Relaxed structures: P63/mmc NbSe2(0001) on Fm-3m Ni(100)

3 cells of NbSe2(0001) on 5 of Ni(100), with [11-20] along [001]; the film is strained by +0.1% and −3.7% in the plane and +1.4% along its normal. The learned potential PET-MAD placed the film on the substrate, for up to three pairs of terminations. DFT then relaxed up to 6 Å on each side of the interface, with the rest of the substrate held and the rest of the film rigid, and the same atoms of each slab alone.

The interface (6 Nb, 35 Ni and 12 Se atoms), relaxed in r2SCAN+rVV10:
53
Lattice="2.4529 2.4529 0 -7.3588 4.9059 0 0 0 35.84" pbc="T T F"
Ni 0 0 6.861
Ni -2.453 2.453 6.861
Ni 0 2.453 6.861
Ni -4.906 4.906 6.861
Ni -2.453 4.906 6.861
Ni -1.226 1.226 8.595
Ni 1.226 1.226 8.595
Ni -3.679 3.679 8.595
Ni -1.226 3.679 8.595
Ni -3.679 6.132 8.595
Ni 0 0 10.33
Ni -2.453 2.453 10.33
Ni 0 2.453 10.33
Ni -4.906 4.906 10.33
Ni -2.453 4.906 10.33
Ni -1.226 1.226 12.064
Ni 1.226 1.226 12.064
Ni -3.679 3.679 12.064
Ni -1.226 3.679 12.064
Ni -3.679 6.132 12.064
Ni 0.004 0.006 13.797
Ni -2.456 2.452 13.79
Ni 0.009 2.454 13.795
Ni -4.905 4.905 13.796
Ni -2.461 4.903 13.795
Ni -1.205 1.249 15.521
Ni -3.702 3.656 15.526
Ni -1.237 3.671 15.508
Ni -6.107 6.149 15.531
Ni -3.69 6.13 15.525
Ni -0.005 0.016 17.235
Ni -2.457 2.46 17.243
Ni 0.009 2.467 17.211
Ni -2.461 4.891 17.194
Ni -4.897 4.889 17.279
Se 0.192 3.635 19.309
Se -6.267 5.302 19.294
Se -3.013 4.494 19.376
Nb 1.628 2.291 20.997
Nb -1.654 3.076 21.035
Nb -4.939 3.935 21.041
Se 0.239 3.638 22.685
Se -3.024 4.476 22.695
Se -6.311 5.314 22.681
Se -0.342 1.788 25.689
Se -3.613 2.606 25.689
Se -4.431 5.877 25.689
Nb 1.554 2.343 27.36
Nb -1.716 3.16 27.36
Nb -4.987 3.978 27.36
Se -0.345 1.786 29.053
Se -3.615 2.603 29.053
Se -4.433 5.874 29.053

The strained slab of P63/mmc NbSe2(0001) alone (6 Nb and 12 Se atoms), relaxed in r2SCAN+rVV10:
18
Lattice="2.4529 2.4529 0 -7.3588 4.9059 0 0 0 23.04" pbc="T T F"
Se 0.244 3.658 6.686
Se -3.027 4.476 6.683
Se -6.296 5.293 6.686
Nb 1.617 2.283 8.377
Nb -1.655 3.103 8.377
Nb -4.922 3.916 8.378
Se 0.242 3.656 10.047
Se -3.03 4.474 10.05
Se -6.3 5.292 10.046
Se -0.349 1.798 12.993
Se -3.62 2.615 12.993
Se -4.437 5.886 12.993
Nb 1.547 2.352 14.664
Nb -1.723 3.17 14.664
Nb -4.994 3.987 14.664
Se -0.351 1.795 16.357
Se -3.622 2.612 16.357
Se -4.439 5.883 16.357
